Relaxed structures from a DFT study of Al substituting for Ni at the Σ9 (221)[1-10] symmetric tilt grain boundary in CsCl-type NiAl

They can include metastable forms and reference structures, such as a clean host or a free molecule. Learned potentials proposed many of the starting structures, and made any amorphous part.

A slab (84 Al and 84 Ni atoms), relaxed in r2SCAN with the first 21 atoms held:
168
Lattice="6.075 6.075 0 -6.075 6.075 0 0 0 39.63" pbc="T T F"
Ni -2.024 4.349 16.581
Ni 2.026 4.349 16.581
Ni 0.001 10.424 16.581
Ni -4.049 5.957 16.733
Ni 0.001 5.957 16.733
Ni 4.051 5.957 16.733
Al -2.024 2.251 17.849
Al 2.026 2.251 17.849
Al 0.001 8.326 17.849
Al 0.001 0.313 17.891
Al -2.024 6.388 17.891
Al 2.026 6.388 17.891
Al -4.049 4.27 18.435
Al 0.001 4.27 18.435
Al 4.051 4.27 18.435
Ni 0.001 2.087 19.417
Ni -2.024 8.162 19.417
Ni 2.026 8.162 19.417
Ni -4.049 6.499 19.472
Ni 0.001 6.499 19.472
Ni 4.051 6.499 19.472
Al 0.003 0.61 6.496
Al -2.022 6.685 6.496
Al 2.028 6.685 6.496
Ni -4.047 8.02 7.014
Ni 0.003 8.02 7.014
Ni 4.053 8.02 7.014
Al 0.002 3.304 7.235
Al -2.023 9.379 7.235
Al 2.027 9.379 7.235
Ni -2.023 4.577 7.861
Ni 2.027 4.577 7.861
Ni 0.003 10.652 7.861
Al -4.048 5.936 8.208
Al 0.002 5.936 8.208
Al 4.052 5.936 8.208
Ni 0.002 1.225 8.837
Ni -2.023 7.3 8.837
Ni 2.027 7.3 8.837
Al -2.024 2.574 9.284
Al 2.026 2.574 9.284
Al 0.001 8.649 9.284
Ni 0.001 3.94 9.694
Ni -2.023 10.015 9.694
Ni 2.026 10.015 9.694
Al -2.024 5.277 10.211
Al 2.026 5.277 10.211
Al 0.001 11.352 10.211
Ni -4.049 6.618 10.672
Ni 0.001 6.618 10.672
Ni 4.051 6.618 10.672
Al 0.001 1.907 11.177
Al -2.024 7.982 11.177
Al 2.026 7.981 11.177
Ni -2.024 3.257 11.645
Ni 2.025 3.257 11.645
Ni 0.001 9.332 11.645
Al -4.049 4.59 12.102
Al 0.001 4.59 12.102
Al 4.05 4.59 12.102
Ni -2.025 5.953 12.623
Ni 2.025 5.953 12.623
Ni -0.001 12.028 12.623
Al -4.05 7.306 13.047
Al 0 7.306 13.047
Al 4.05 7.306 13.047
Ni 0 2.539 13.568
Ni -2.025 8.614 13.568
Ni 2.025 8.614 13.568
Al -2.025 3.953 14.038
Al 2.025 3.953 14.038
Al 0 10.027 14.038
Ni -4.051 5.316 14.409
Ni -0.001 5.316 14.409
Ni 4.049 5.316 14.409
Al 0 0.491 15.147
Al -2.025 6.566 15.147
Al 2.025 6.566 15.147
Ni -4.051 8.033 15.359
Ni -0.001 8.033 15.359
Ni 4.049 8.033 15.359
Al 0.001 3.279 15.898
Al -2.024 9.354 15.898
Al 2.026 9.354 15.898
Al -2.024 5.571 20.412
Al 2.026 5.571 20.412
Al 0.001 11.646 20.412
Al -2.025 2.721 20.874
Al 2.025 2.721 20.874
Ni -4.051 4.189 20.868
Ni -0.001 4.189 20.868
Ni 4.049 4.189 20.868
Al 0 8.796 20.874
Ni -0.001 1.577 21.797
Ni -2.026 7.652 21.797
Ni 2.024 7.652 21.797
Al -4.05 6.249 22.136
Al 0 6.249 22.136
Al 4.05 6.249 22.136
Ni -2.025 4.799 22.663
Ni 2.025 4.799 22.663
Ni 0 10.874 22.663
Al 0 3.511 23.169
Al -2.025 9.586 23.169
Al 2.025 9.586 23.169
Ni -2.026 2.153 23.574
Ni 2.024 2.153 23.574
Ni -0.001 8.228 23.574
Al -0.001 0.791 24.091
Al -2.026 6.866 24.091
Al 2.024 6.866 24.091
Ni -4.051 5.532 24.539
Ni -0.001 5.532 24.539
Ni 4.048 5.532 24.539
Al -2.026 4.178 25.045
Al 2.023 4.178 25.045
Al -0.001 10.253 25.045
Ni -0.002 2.824 25.523
Ni -2.027 8.899 25.523
Ni 2.023 8.899 25.524
Al -4.052 7.56 25.978
Al -0.002 7.56 25.978
Al 4.048 7.56 25.978
Ni -0.002 0.127 26.5
Ni -2.027 6.202 26.5
Ni 2.023 6.202 26.5
Al -4.053 4.857 26.92
Al -0.003 4.857 26.92
Al 4.047 4.858 26.92
Ni -2.027 3.55 27.433
Ni 2.022 3.55 27.433
Ni -0.003 9.625 27.433
Al -0.003 2.124 27.89
Al -2.028 8.198 27.89
Al 2.022 8.199 27.891
Ni -4.053 6.83 28.306
Ni -0.003 6.83 28.306
Ni 4.047 6.83 28.306
Al -2.028 5.58 29.069
Al 2.022 5.58 29.07
Al -0.003 11.654 29.069
Ni -4.051 4.118 29.229
Ni -0.001 4.118 29.228
Ni 4.049 4.118 29.228
Al -2.027 2.799 29.748
Al 2.023 2.799 29.748
Al -0.002 8.874 29.748
Ni -0.002 1.711 30.373
Ni -2.028 7.786 30.373
Ni 2.023 7.786 30.374
Ni -4.051 6.187 30.624
Ni -0.001 6.188 30.624
Ni 4.049 6.187 30.624
Al -0.001 3.774 31.685
Al -2.027 9.849 31.685
Al 2.023 9.849 31.686
Al -2.026 5.979 31.945
Al 2.024 5.979 31.946
Al -0.001 12.054 31.945
Al -4.052 7.883 32.303
Al -0.003 7.883 32.303
Al 4.048 7.883 32.303
Ni -2.027 4.002 33.121
Ni 2.023 4.002 33.121
Ni -4.051 5.577 33.134
Ni -0.001 5.576 33.135
Ni 4.049 5.576 33.135
Ni -0.003 10.077 33.121
